Relaxed point defects in SnGeO4 (Cmmm)

Each is one defect in a periodic cell, named by the atoms that it adds and removes. Nearby atoms may have rearranged, and its site needn't be the most stable one. Unless it was free, the lattice is the bulk crystal's, which may come from another functional.

Sn in place of one O atom (Ge13O51Sn14, charge +6), loosely relaxed in r2SCAN:
78
Lattice="-6.4285 6.5439 3.0433 3.2143 3.2719 9.1299 3.2143 9.8159 0" pbc="T T T"
O -1.742 3.065 1.338
O 1.263 6.322 1.515
O -1.285 6.564 1.511
O 1.833 9.955 1.47
Ge -0.113 9.734 1.569
Ge 0.165 3.552 1.738
O 3.127 7.756 2.924
O 0.015 2.154 3.033
O -3.089 5.294 2.991
O 0.047 8.626 3.038
Sn 3.239 9.844 2.961
O -0.123 10.977 3.026
O -3.199 11.836 3.022
Sn 0.24 12.912 3.033
O -3.578 14.184 3.016
Sn 0.005 6.623 3.075
O -3.116 7.743 3.059
Sn -3.169 9.801 3.06
Sn -1.881 15.098 3.069
O -0.091 4.572 3.168
O -1.378 13.341 4.397
Ge 3.202 6.571 4.475
O -5.019 6.652 4.498
O 1.857 9.924 4.469
Ge 0.058 3.299 4.634
O 1.909 3.356 4.607
O 1.362 6.512 4.563
O -1.283 6.615 4.614
O -1.855 9.746 4.593
O -4.509 9.784 4.593
Ge 0.006 9.811 4.597
Ge -3.328 12.97 4.557
O 1.377 13.05 4.626
Ge -3.083 6.71 4.687
O 3.121 7.845 5.952
Sn 3.138 9.894 6.011
O -0.056 11.069 6.047
Sn -0.076 13.17 6.044
O -0.024 4.493 6.126
Sn 0.069 6.537 6.108
O 0.09 8.617 6.128
O -3.14 11.885 6.054
O 3.292 11.906 6.102
O 0.004 15.228 6.077
O -3.225 7.812 6.162
Sn -3.14 9.836 6.154
Ge 3.325 6.807 7.378
O 4.451 9.608 7.548
Ge 3.079 13.04 7.545
O -1.351 6.604 7.558
Ge 0.007 9.899 7.568
O 1.875 9.864 7.591
O 1.274 13.106 7.566
O -1.38 13.198 7.575
O -1.903 16.381 7.578
Ge -0.054 16.4 7.618
O 1.839 3.38 7.671
O -1.845 9.816 7.688
O 1.474 6.329 7.792
Sn 1.892 4.705 9.118
O 3.269 7.58 9.135
O 0.095 8.721 9.139
Sn 3.204 9.856 9.098
O 0.022 11.087 9.085
O 3.19 11.944 9.114
O -3.174 11.959 9.131
Sn -0.036 13.115 9.093
O 0.068 15.17 9.12
Sn -0.281 6.794 9.17
Sn -3.201 9.863 9.209
O 3.103 14.408 9.167
O -0.01 17.567 9.206
Ge 0.118 9.997 10.581
O 1.29 13.051 10.619
Ge -0.159 16.248 10.619
O -1.801 9.885 10.713
O -1.342 13.048 10.669
O 1.845 16.59 10.842

Sn in place of one O atom (Ge13O51Sn14, charge +3, atomic moments summing to 0.8 μB), loosely relaxed in r2SCAN:
78
Lattice="-6.4285 6.5439 3.0433 3.2143 3.2719 9.1299 3.2143 9.8159 0" pbc="T T T"
Sn 3.205 9.819 0.1
O 1.327 6.474 1.439
Ge -0.149 9.666 1.368
Ge 0.122 3.389 1.477
O -1.299 6.612 1.487
O 1.699 9.838 1.529
O -1.834 3.033 1.657
O 0.337 2.132 3.018
O -0.007 4.503 3.03
O -3.075 5.424 2.967
Sn 0.071 6.575 2.991
O 3.134 7.691 3.027
O -3.195 7.823 2.953
O -0.059 8.637 3.013
Sn -3.216 9.866 3.014
Sn 1.81 11.121 3.027
O -3.103 11.903 3.038
Sn -0.2 13.304 3.041
O -0.172 11.106 3.114
O -3.214 14.275 3.051
Ge -2.978 6.74 4.445
O 1.384 12.877 4.417
O 1.376 6.473 4.54
O 1.782 9.828 4.524
Ge 0.144 3.378 4.586
O 1.958 3.387 4.613
O -1.211 6.574 4.55
O -1.916 9.696 4.558
Ge -0.108 9.671 4.64
O -4.482 9.929 4.565
Ge -3.272 13.018 4.558
O -1.348 13.335 4.661
Sn -1.954 15.666 5.607
O 3.2 7.727 6.038
Sn 3.255 9.783 5.952
O 3.274 11.881 6.005
O -0.054 4.468 6.077
Sn 0.091 6.516 6.097
O -3.144 7.744 6.144
O 0.014 8.548 6.114
Sn -3.17 9.804 6.128
O -0.091 10.943 6.066
O -3.153 11.852 6.054
Sn 0.105 12.946 6.079
O 0.019 15.048 6.211
O 1.886 9.82 7.497
O -1.326 13.087 7.545
O -1.794 16.317 7.52
O -1.263 6.531 7.611
O 1.394 6.453 7.631
Ge 3.246 6.526 7.579
O -1.834 9.75 7.646
Ge 0.026 9.768 7.619
O 4.544 9.77 7.552
Ge -3.191 13.036 7.603
O 1.374 12.985 7.603
Ge 3.25 13.05 7.567
O 5.12 13.115 7.643
Ge 0.111 16.367 7.69
Sn 3.176 9.784 9.043
O 3.227 11.822 9.041
Sn 0.057 6.481 9.14
O 3.16 7.739 9.106
O 0.099 8.571 9.145
O -0.006 11.009 9.091
O -3.145 11.873 9.138
Sn -0.043 13.096 9.083
O 3.153 14.243 9.087
O 0.049 15.154 9.149
O -0.009 17.569 9.147
O 3.302 5.35 9.191
Sn -3.144 9.81 9.189
Ge 0.035 9.852 10.584
O 1.284 13.068 10.6
O -1.341 13.155 10.638
Ge -0.031 16.371 10.636
O 1.867 16.409 10.59
O -1.842 9.785 10.724

Sn in place of one O atom (Ge13O51Sn14, charge +5, atomic moments summing to 0.8 μB), loosely relaxed in r2SCAN:
78
Lattice="-6.4285 6.5439 3.0433 3.2143 3.2719 9.1299 3.2143 9.8159 0" pbc="T T T"
O -1.788 3.128 1.38
O 1.267 6.349 1.516
O -1.294 6.563 1.514
O 1.823 9.899 1.489
Ge -0.08 9.742 1.553
Ge 0.124 3.524 1.708
O 3.137 7.75 2.94
O -0.001 2.143 3.034
O -3.094 5.303 3.008
O 0.017 8.623 3.043
Sn -3.178 9.801 3.05
Sn 3.224 9.834 2.965
O -0.114 10.976 3.032
O -3.198 11.84 3.026
Sn 0.226 12.915 3.035
O -3.573 14.186 3.02
Sn 0.005 6.617 3.068
O -3.128 7.744 3.052
Sn -1.878 15.095 3.064
O -0.077 4.562 3.152
O -1.376 13.341 4.403
O -5.018 6.631 4.511
Ge 3.203 6.572 4.491
O 1.852 9.906 4.481
Ge 0.048 3.299 4.629
O 1.9 3.345 4.599
O 1.357 6.522 4.564
O -1.284 6.611 4.614
O -4.528 9.797 4.582
O -1.87 9.756 4.588
Ge -0.004 9.81 4.591
Ge -3.328 12.974 4.565
O 1.369 13.062 4.624
Ge -3.087 6.702 4.683
O 3.138 7.839 5.966
Sn 3.144 9.894 6.014
O -0.061 11.072 6.049
O -0.02 4.498 6.114
Sn 0.066 6.545 6.122
O 0.063 8.627 6.116
Sn -3.158 9.839 6.145
O -3.145 11.885 6.059
O 3.269 11.909 6.097
Sn -0.059 13.169 6.059
O 0.013 15.226 6.083
O -3.225 7.812 6.154
Ge 3.289 6.788 7.407
O -1.355 6.606 7.583
O 4.456 9.634 7.551
Ge -0.003 9.889 7.569
O 1.867 9.862 7.586
O 1.297 13.129 7.581
Ge 3.121 13.062 7.561
O -1.374 13.189 7.58
O -1.902 16.375 7.573
Ge -0.044 16.403 7.621
O 1.419 6.398 7.747
O -1.86 9.824 7.681
O 5.042 13.155 7.654
Sn 2.107 4.648 9.123
O 3.242 7.634 9.13
O 0.073 8.713 9.134
Sn 3.197 9.853 9.101
O 0.016 11.089 9.084
O 3.176 11.929 9.113
O -3.188 11.953 9.132
Sn -0.03 13.116 9.099
O 0.062 15.17 9.123
Sn -0.201 6.752 9.158
Sn -3.216 9.855 9.207
O 3.226 14.392 9.164
O -0.031 17.568 9.196
Ge 0.111 9.986 10.57
O 1.305 13.079 10.618
Ge -0.15 16.254 10.617
O -1.804 9.871 10.704
O -1.351 13.069 10.665
O 1.84 16.596 10.815
